Relaxed point defects in BiInO2F2 (P2/c)

Each is one defect in a periodic cell, named by the atoms that it adds and removes. Nearby atoms may have rearranged, and its site needn't be the most stable one. Unless it was free, the lattice is the bulk crystal's, which may come from another functional.

One interstitial H atom (Bi12F24HIn12O24, charge +1), loosely relaxed in r2SCAN+rVV10:
73
Lattice="6.05 -5.6172 -5.5205 6.05 5.6172 -5.5205 4.229 0 10.9769" pbc="T T T"
F 10.34 0.361 -8.763
In 8.897 -1.772 -6.911
F 10.084 -0.274 -6.029
O 7.402 -2.54 -5.606
O 7.377 3.084 -5.615
O 10.098 2.655 -5.409
F 7.455 0.348 -5.051
F 12.912 0.35 -5.115
In 8.597 -3.757 -4.16
Bi 11.304 -1.517 -4.186
Bi 5.827 4.122 -4.176
Bi 5.887 -1.512 -4.142
In 8.585 1.862 -4.14
F 9.837 0.355 -3.336
F 4.335 0.36 -3.221
O 7.08 -2.983 -2.857
O 7.043 2.659 -2.905
O 4.354 -2.518 -2.67
O 9.806 -2.539 -2.718
O 4.358 3.08 -2.677
O 9.77 3.028 -2.606
F 12.639 -0.228 -2.365
F 7.193 -0.21 -2.308
F 7.062 5.424 -2.331
Bi 11.123 1.561 -1.539
In 8.206 3.902 -1.517
Bi 5.553 -3.989 -1.4
In 2.851 -1.77 -1.363
In 8.289 -1.776 -1.412
Bi 5.579 1.597 -1.424
F 9.536 -0.318 -0.571
F 4.041 -0.249 -0.503
F 14.829 -0.221 -0.528
O 12.21 -2.57 -0.143
O 6.759 -2.504 -0.108
O 6.929 3.033 -0.098
O 9.483 -3.026 0.033
O 4.097 2.619 0.071
O 9.721 2.239 0.339
F 6.807 0.304 0.449
F 1.407 0.34 0.45
F 12.195 0.384 0.462
H 10.184 1.546 0.855
In 7.987 -3.761 1.342
Bi 10.709 -1.556 1.339
Bi 5.269 -1.498 1.332
In 13.436 1.882 1.311
Bi 10.758 4.134 1.405
In 7.884 1.798 1.455
F 9.202 -5.256 2.21
F 9.226 0.343 2.197
F 3.62 0.304 2.303
O 6.481 -2.96 2.607
O 11.917 -3.014 2.62
O 11.919 2.622 2.621
O 6.417 2.642 2.666
O 9.186 -2.546 2.807
O 9.163 3.073 2.821
F 6.65 -0.172 3.146
F 11.932 -0.28 3.186
Bi 10.401 -4 4.096
In 7.694 -1.74 4.102
Bi 4.943 1.602 4.107
Bi 10.409 1.605 4.116
In 7.67 3.843 4.107
F 8.853 -0.229 4.999
F 3.448 -0.489 5.05
O 6.173 -2.531 5.355
O 8.906 -2.961 5.56
O 8.881 2.634 5.561
F 6.214 0.32 5.968
In 7.379 1.846 6.847
F 5.903 -0.281 8.684

One interstitial H atom (Bi12F24HIn12O24, charge -1), loosely relaxed in r2SCAN+rVV10:
73
Lattice="6.05 -5.6172 -5.5205 6.05 5.6172 -5.5205 4.229 0 10.9769" pbc="T T T"
F 10.382 0.36 -8.51
In 8.884 -1.794 -6.878
F 10.013 -0.278 -5.932
O 7.354 -2.589 -5.612
O 7.38 3.008 -5.582
O 10.077 2.607 -5.414
F 7.385 0.293 -5.013
F 12.85 0.329 -5.017
Bi 5.798 4.093 -4.234
In 8.571 -3.768 -4.14
Bi 5.772 -1.626 -4.138
Bi 11.305 -1.543 -4.131
In 8.552 1.816 -4.129
F 4.38 0.338 -3.289
F 9.717 0.31 -3.232
O 7.044 2.62 -2.853
O 7.047 -3.028 -2.848
O 4.297 -2.623 -2.682
O 9.771 -2.561 -2.686
O 4.318 3.048 -2.666
O 9.769 3.045 -2.672
F 7.076 -0.29 -2.299
F 7.089 5.356 -2.273
F 12.588 -0.292 -2.221
Bi 5.523 -4.049 -1.375
In 2.813 -1.805 -1.38
In 8.253 -1.79 -1.409
Bi 5.553 1.602 -1.423
Bi 10.964 1.601 -1.357
In 8.245 3.833 -1.405
F 4.033 -0.316 -0.512
F 9.401 -0.263 -0.522
O 12.201 -2.619 -0.152
O 6.763 -2.521 -0.083
O 6.751 3.053 -0.098
O 9.482 -2.992 0.05
O 4.04 2.618 0.098
O 9.46 2.61 0.057
F 13.858 -0.454 0.325
F 1.404 0.319 0.479
F 6.773 0.313 0.452
H 11.809 0.712 0.711
In 7.958 -3.739 1.341
Bi 10.695 -1.537 1.323
In 13.29 1.604 1.293
In 7.945 1.795 1.35
Bi 5.232 -1.546 1.369
Bi 10.666 4.054 1.378
F 9.115 -5.251 2.2
F 3.67 0.311 2.24
F 9.134 0.257 2.195
O 11.891 -2.995 2.614
O 6.439 2.603 2.649
O 6.448 -3.014 2.654
O 11.885 2.634 2.651
O 9.187 -2.545 2.799
O 9.122 2.927 2.764
F 6.551 -0.261 3.202
F 11.976 -0.275 3.203
Bi 10.41 -4.067 4.058
In 7.652 -1.83 4.11
Bi 4.959 1.579 4.109
Bi 10.392 1.563 4.09
In 7.749 3.828 4.141
F 9.759 4.8 4.416
F 3.373 -0.289 5.01
F 8.847 -0.345 4.982
O 6.104 -2.487 5.386
O 8.804 -3.142 5.562
O 8.885 2.523 5.578
F 6.188 0.311 5.953
In 7.345 1.815 6.868
F 6.086 -0.173 8.649
